Relaxed structures: amorphous Ge28As18Te54

A learned potential made each cell by melting and quenching, and set its density. DFT then relaxed only the atoms.

A cell of the glass (As14Ge22Te43), relaxed in r2SCAN-D3:
79
Lattice="13.7329 0 0 0 13.7329 0 0 0 13.7329" pbc="T T T"
Ge 2.227 5.395 0.073
Te 13.592 6.857 0.455
Te 4.715 9.848 0.732
Te 11.896 10.375 0.722
Ge 9.981 12.588 0.932
Ge 3.819 12.257 0.997
Te 9.193 7.565 1.148
Ge 5.857 5.037 1.162
As 12.235 4.82 1.299
Te 11.55 1.009 1.578
Te 8.151 3.59 1.584
Te 1.218 12.246 1.594
Te 3.719 3.373 2.359
Ge 10.365 9.441 2.598
As 1.157 9.736 2.644
Te 5.139 13.699 2.683
As 3.525 8.83 2.773
As 10.467 5.822 2.857
Ge 13.637 4.369 3.31
Te 9.083 11.547 3.329
Te 6.063 6.584 3.399
Ge 1.577 2.628 3.704
Ge 1.318 0.173 3.804
Ge 11.274 1.394 4.112
Te 1.471 6.473 4.069
Ge 3.982 5.223 4.175
Te 7.849 3.514 4.438
Te 11.428 7.82 4.373
As 4.105 10.216 4.829
Te 8.788 0.972 4.919
Te 11.646 3.91 4.99
Te 3.643 13.632 5.051
Te 1.474 10.224 5.26
Te 12.992 13.59 5.436
Ge 1.989 3.1 6.152
As 4.97 8.271 6.159
Te 4.387 4.053 6.44
Ge 0.694 7.546 6.468
Te 10.172 10.354 6.935
Te 6.457 11.988 7.131
As 8.572 8.318 7.345
Te 0.411 4.586 7.695
Te 2.032 1.017 7.754
Te 3.082 7.554 7.795
Ge 6.387 9.497 7.838
Te 9.634 4.525 7.982
Te 4.656 1.323 8.574
As 11.971 10.288 8.833
Te 6.15 5.625 8.944
Te 2.07 11.49 8.855
As 11.356 2.822 9.03
Ge 4.937 12.35 9.309
Te 9.753 13.095 9.438
Te 12.009 7.779 9.456
As 2.08 3.609 9.589
Ge 9.385 7.743 9.585
Te 7.65 2.085 9.998
Ge 2.676 9.181 10.065
As 8.507 5.477 10.203
Te 5.389 9.423 10.312
As 12.36 4.434 10.616
Ge 7.251 13.163 10.697
As 10.125 1.722 10.888
As 10.935 11.248 10.894
Te 2.377 5.909 11.052
Te 13.263 0.287 11.207
Ge 0.356 2.799 11.242
Ge 5.015 5.395 11.307
Ge 1.636 12.351 11.346
Te 8.922 9.609 11.45
Te 3.91 13.318 12.32
Te 4.742 3.062 12.43
Te 10.501 4.405 12.405
Te 1.028 10.168 12.55
Ge 7.351 2.591 12.755
Ge 11.109 8.155 12.94
Te 6.383 6.84 12.964
Te 7.324 13.719 13.414
Te 1.135 2.952 13.666

A cell of the glass (As14Ge22Te42), relaxed in r2SCAN-D3:
78
Lattice="13.6655 0 0 0 13.6655 0 0 0 13.6655" pbc="T T T"
Ge 12.734 9.003 0.064
Ge 7.398 4.379 0.467
As 6.154 2.311 0.939
Te 3.768 9.546 0.974
Te 4.134 5.964 1.316
Te 0.131 11.228 1.328
Ge 2.807 12.292 1.374
Te 2.197 1.856 1.599
Ge 8.119 11.39 1.839
Te 10.919 8.488 1.875
Te 11.54 2.536 2.108
Ge 4.271 3.395 2.099
Te 0.671 5.64 2.233
As 9.484 0.913 2.28
Te 10.531 12.157 2.503
Te 5.661 12.736 2.581
Te 8.229 5.421 2.694
Te 7.495 9.244 3.15
Ge 12.631 7.193 3.402
Ge 5.021 10.132 3.383
Ge 10.313 4.191 3.698
Te 1.979 12.201 4.499
As 4.033 3.404 4.598
Ge 9.64 0.805 4.744
Te 0.468 8.877 4.724
Te 2.1 1.285 4.893
Te 4.82 6.003 4.907
Ge 5.717 0.007 5.097
As 6.239 2.419 5.078
As 11.499 5.846 5.089
Te 12.059 0.1 5.409
Te 13.561 4.369 5.487
As 9.613 3.052 5.746
Te 8.073 12.761 5.915
Te 8.088 7.424 6.056
Ge 3.921 12.273 6.226
Te 10.154 9.912 6.274
Te 4.76 9.747 6.446
Ge 11.89 2.46 6.708
Te 12.541 8.856 6.98
Ge 8.05 4.887 7.295
Te 3.782 5.961 7.524
As 6.275 2.562 7.626
Ge 10.66 12.298 7.929
Te 3.766 3.218 8.057
Ge 7.599 8.13 8.537
Te 3.16 13.209 8.545
Te 10.373 5.076 8.706
As 6.096 10.16 8.726
Te 5.881 0.143 8.764
Te 0.128 2.894 8.86
Te 13.241 12.27 8.947
Te 9.992 1.085 9
As 9.803 8.725 9.533
Te 6.606 5.957 9.692
Ge 12.441 0.896 9.917
Te 9.233 11.254 9.996
Te 4.173 9.204 10.189
Te 0.401 8.486 10.407
Ge 8.964 5.584 10.8
Te 2.921 5.501 10.891
Ge 1.158 3.568 11.256
As 12.525 10.253 11.46
As 9.656 7.74 11.777
Te 2.676 12.961 12.084
Te 5.181 2.444 12.157
As 2.112 7.546 12.248
Te 9.069 3.497 12.334
Te 12.741 4.781 12.297
Te 6.298 12.194 12.424
Te 12.481 0.741 12.535
Ge 5.343 9.777 12.481
Ge 0.15 12.167 12.503
Ge 2.621 1.964 12.671
As 5.834 5.91 12.958
As 8.641 11.43 13.132
Te 7.487 8.24 13.3
Ge 0.229 6.739 13.588

A cell of the glass (As14Ge22Te42), relaxed in r2SCAN-D3:
78
Lattice="13.6655 0 0 0 13.6655 0 0 0 13.6655" pbc="T T T"
Ge 0.378 3.347 0.03
Te 9.899 8.217 0.003
Te 9.234 11.941 0.434
Ge 12.189 6.981 0.487
Te 11.619 4.292 0.614
Te 0.119 0.913 0.729
Te 2.165 4.708 1.391
As 5.695 10.772 1.619
Te 12.4 10.823 1.811
Te 1.922 8.526 1.97
Te 10.382 0.778 2.343
Te 8.275 5.197 2.511
Ge 7.63 12.098 2.494
Te 5.997 8.475 2.92
Te 2.386 12.161 2.931
Ge 9.221 7.731 2.963
Te 7.627 0.978 3.081
Te 4.252 1.378 3.286
Ge 11.899 4.461 3.334
Te 12.129 7.127 3.263
As 0.635 10.259 3.563
Ge 10.997 12.185 3.566
Te 0.209 2.627 3.747
As 9.022 10.798 4.038
As 9.614 3.808 4.175
As 2.958 13.6 5.01
Te 1.727 6.687 5.085
Te 5.381 3.243 5.289
Ge 5.384 8.617 5.538
As 4.294 6.308 5.636
Te 12.482 12.398 5.688
Te 9.543 7.712 5.801
Ge 9.388 5.098 6.283
Te 3.211 9.991 6.295
Te 5.238 12.428 6.263
Te 1.091 2.897 6.392
As 8.524 11.371 6.418
Ge 6.446 1.2 6.482
Te 9.059 1.205 6.634
Ge 12.125 2.219 6.75
As 7.532 8.965 6.984
As 10.944 10.756 7.049
Te 6.962 4.895 7.353
Ge 0.91 5.804 7.536
Te 13.509 8.482 7.648
Te 11.542 4.742 7.721
Te 3.786 6.122 8.182
Te 1.854 0.061 8.733
Ge 3.016 8.83 8.74
Ge 4.408 13.083 8.833
Ge 11.07 12.292 9.009
Te 5.858 1.646 9.069
Te 12.154 0.984 9.269
Ge 8.618 1.271 9.253
Ge 1.318 11.09 9.639
Ge 11.973 8.641 9.725
Te 9.34 8.819 9.74
Te 5.602 9.268 9.797
As 8.153 5.118 10.035
Te 8.712 12.441 10.093
Ge 4.714 11.483 10.749
As 9.481 3.13 10.758
Te 12.485 11.033 10.904
Te 0.699 3.457 11.135
As 3.804 3.782 11.115
Te 12.246 6.418 11.082
Ge 9.598 6.737 11.438
Ge 6.324 4.375 11.647
Ge 1.491 0.695 11.775
Te 2.012 7.429 11.781
Te 2.463 11.424 12.05
Te 3.985 1.603 12.514
Te 6.195 12.617 12.549
Te 7.874 2.502 12.707
Ge 3.402 5.478 12.91
Te 5.846 6.311 13.351
As 7.189 10.312 13.352
As 0.464 8.567 13.527

A cell of the glass (As14Ge22Te42), relaxed in r2SCAN-D3:
78
Lattice="13.6655 0 0 0 13.6655 0 0 0 13.6655" pbc="T T T"
As 12.181 4.982 0.225
Te 1.631 11.073 0.159
Ge 11.434 2.623 0.32
Te 1.385 7.264 0.632
Ge 13.34 9.313 0.592
Te 5.554 5.489 0.889
Ge 9.228 7.535 1.249
Ge 3.275 1.08 1.52
Te 2.336 3.553 1.568
Te 9.793 13.016 1.777
Te 4.8 9.64 2.016
Ge 10.559 1.748 2.489
As 7.43 6.322 2.453
Te 5.668 1.372 2.576
Ge 6.759 12.445 2.805
Ge 4.536 4.267 3.014
Te 12.414 9.975 2.951
Te 10.997 7.61 3.177
Te 1.718 13.51 3.214
As 8.604 2.928 3.348
Ge 6.132 8.07 3.587
Te 0.263 5.335 4.066
Te 4.434 11.486 4.2
Te 12.149 1.419 4.545
Te 9.758 4.898 4.571
Te 4.107 6.686 4.694
Te 2.131 8.659 4.828
Te 2.257 1.813 5.109
Te 8.205 12.856 5.147
Ge 4.729 0.772 5.2
Ge 12.155 3.918 5.256
As 7.544 9.04 5.388
Ge 8.296 1.777 5.532
Ge 0.465 7.047 6.039
Te 6.009 2.89 6.19
Ge 5.628 10.339 6.289
Te 12.136 8.677 6.531
Te 7.216 6.712 6.703
As 9.878 2.449 7.398
Te 3.265 4.587 7.453
Te 1.205 11.557 7.487
Ge 9.812 6.264 7.582
As 12.364 12.361 7.65
Te 5.795 12.463 7.798
Te 12.577 4.202 7.862
As 4.16 9.104 7.866
As 0.991 5.775 8.138
Te 9.426 0.307 8.809
Ge 6.211 8.087 8.763
Te 8.58 4.203 8.859
Te 8.189 9.776 9.039
As 11.045 10.947 9.148
As 11.96 8.643 9.289
Te 1.405 1.444 9.531
Te 5.729 1.715 9.496
As 4.464 10.931 9.54
Ge 12.078 0.323 9.554
Ge 3.487 3.07 9.622
As 9.687 7.688 9.699
As 2.035 11.422 9.925
Te 1.787 8.804 10.373
Te 5.824 6.662 10.914
Te 12.901 4.802 11.36
Ge 0.902 2.808 11.688
Te 11.779 12.006 11.719
Te 7.439 12.464 11.904
Ge 6.062 1.025 12.043
As 9.894 2.103 12.088
Te 3.237 3.949 12.109
Ge 11.539 9.224 12.325
Te 5.441 8.802 12.689
Ge 2.73 8.915 12.794
Ge 9.662 13.422 12.829
Te 3.724 13.649 12.886
Te 9.833 5.779 13.045
Te 7.602 2.899 13.156
Te 13.543 1.157 13.437
Te 9.189 9.732 13.57

A cell of the glass (As14Ge22Te43), relaxed in r2SCAN-D3:
79
Lattice="13.7329 0 0 0 13.7329 0 0 0 13.7329" pbc="T T T"
Ge 5.063 8.499 0.011
Te 5.798 3.082 0.57
Te 12.464 1.237 0.786
Ge 8.677 7.265 0.796
Te 4.602 12.867 0.774
Ge 0.579 12.967 0.816
Ge 3.654 10.42 0.884
As 7.572 11.087 0.922
Te 1.683 4.179 1.066
Ge 8.227 2.968 1.45
As 2.665 0.595 1.619
Ge 9.909 10.868 1.609
Te 12.804 4.944 1.833
Te 4.944 6.713 1.942
Te 9.067 5.103 2.807
Te 9.697 8.626 2.862
Te 8.011 0.871 2.993
Te 13.446 11.661 2.976
Te 10.86 12.8 3.149
Te 13.417 7.228 3.208
Te 3.005 10.007 3.411
Te 5.515 8.813 3.665
Te 3.311 0.13 4.187
As 1.783 4.015 4.158
Te 5.67 4.162 4.328
Te 13.599 2.258 4.435
Ge 3.691 2.693 4.972
Ge 7.392 2.241 5.275
Te 7.609 11.18 5.393
As 0.937 0.141 5.524
Te 9.678 3.635 5.457
Te 12.539 6.27 5.647
Te 3.081 6.039 5.829
Te 0.758 9.788 6.389
As 7.716 13.489 6.626
Ge 0.972 7.201 6.741
Ge 4.857 8.754 6.8
Te 11.531 13.611 7.038
Ge 8.298 5.32 7.216
Te 3.672 11.819 7.201
Te 7.318 9.459 7.56
Ge 1.59 1.283 7.675
Te 4.083 2.234 7.653
As 12.275 9.4 7.736
Ge 5.506 13.591 7.797
Te 0.105 3.367 7.99
Te 5.144 6.379 8.368
Te 10.493 6.186 8.535
Ge 11.838 11.629 8.702
Te 7.463 3.266 8.901
As 10.404 1.251 8.964
Ge 8.622 13.225 8.955
As 1.189 6.901 9.205
As 3.403 8.105 9.445
As 9.623 11.123 9.732
Ge 1.37 13.692 9.782
Te 2.943 11.59 9.863
Te 13.248 8.658 10.113
Ge 1.307 4.323 10.182
Te 6.92 7.665 10.335
Te 6.326 13.376 10.252
As 13.145 12.522 10.599
Ge 9.195 6.227 10.743
As 11.569 0.568 11.109
Ge 8.066 4.135 11.297
Te 12.79 4.454 11.627
Te 4.089 4.825 11.624
Te 2.269 1.444 11.757
Ge 10.203 12.341 11.807
Ge 3.65 7.391 11.917
Te 10.54 7.442 12.583
As 6.4 5.127 12.831
Ge 0.289 2.69 13.049
Te 9.657 2.834 12.953
Te 1.264 7.565 12.998
Te 1.531 10.407 13.11
Te 8.106 13.139 13.135
As 7.414 9.087 13.187
Te 11.657 10.892 13.412

A cell of the glass (As14Ge22Te42), relaxed in r2SCAN-D3:
78
Lattice="13.6655 0 0 0 13.6655 0 0 0 13.6655" pbc="T T T"
Te 3.387 4.565 0.002
As 3.166 13.131 0.024
Te 13.218 5.691 0.077
Te 10.76 9.003 0.413
Te 2.712 8.861 0.539
As 7.802 3.554 0.851
Te 10.355 3.446 1.503
Te 5.059 6.983 1.549
As 7.628 13.328 1.455
Te 6.826 9.243 1.763
Ge 11.769 7.079 1.904
Te 0.891 1.965 2.008
Ge 1.449 4.499 1.964
Ge 7.06 1.853 2.542
Te 7.285 5.573 2.52
Te 9.983 12.893 2.49
Te 4.433 1.982 2.625
Te 0.065 8.283 3.205
Ge 10.314 5.504 3.382
Te 1.727 11.775 3.404
Ge 10.642 1.655 3.737
Te 6.038 11.82 3.911
Te 9.558 9.051 4.169
Te 12.594 4.326 4.374
Ge 8.563 11.466 4.363
Te 12.862 12.373 4.574
Te 8.271 2.172 4.782
Ge 3.783 1.088 5.022
Ge 0.374 6.427 5.02
As 2.86 6.084 5.099
As 3.134 12.392 5.445
Te 3.18 8.738 5.48
Te 1.623 2.441 5.649
Te 6.678 6.133 5.701
Ge 9.2 7.13 6.09
Ge 12.374 10.009 6.054
As 8.921 12.451 6.545
Ge 0.821 13.248 6.715
Te 11.667 1.14 6.904
Te 5.268 1.872 6.975
Te 6.492 11.802 7.169
Ge 12.42 3.919 7.351
As 3.245 5.238 7.399
Te 13.025 7.07 7.369
Te 9.711 4.276 7.604
Ge 10.441 10.779 7.56
Ge 5.356 6.519 7.873
Te 0.62 10.646 7.893
Ge 2.965 2.722 8.029
Te 4.274 8.952 8.024
Te 8.802 8.619 8.324
Ge 1.398 6.147 8.778
Ge 10.684 0.529 9.25
Te 8.209 1.38 9.283
Ge 8.948 6.04 9.417
Te 3.31 12.625 9.435
As 10.667 11.781 9.832
Te 7.127 12.565 9.833
Ge 13.142 11.883 9.913
Te 0.658 0.63 9.983
Te 6.408 5.771 10.118
Te 0.188 4.321 10.188
Te 2.565 7.852 10.324
As 11.967 1.743 10.949
Ge 12.371 6.472 11.188
Te 9.99 5.352 11.673
Ge 2.806 11.627 11.742
As 2.806 2.519 11.906
Te 8.067 10.123 12.008
Te 0.323 10.782 12.118
As 4.291 9.671 12.233
Te 4.919 1.053 12.54
Ge 1.912 6.71 12.738
Te 8.605 0.803 12.871
Te 11.362 0.188 12.972
As 1.261 1 13.186
As 6.043 10.979 13.459
As 8.423 7.978 13.595
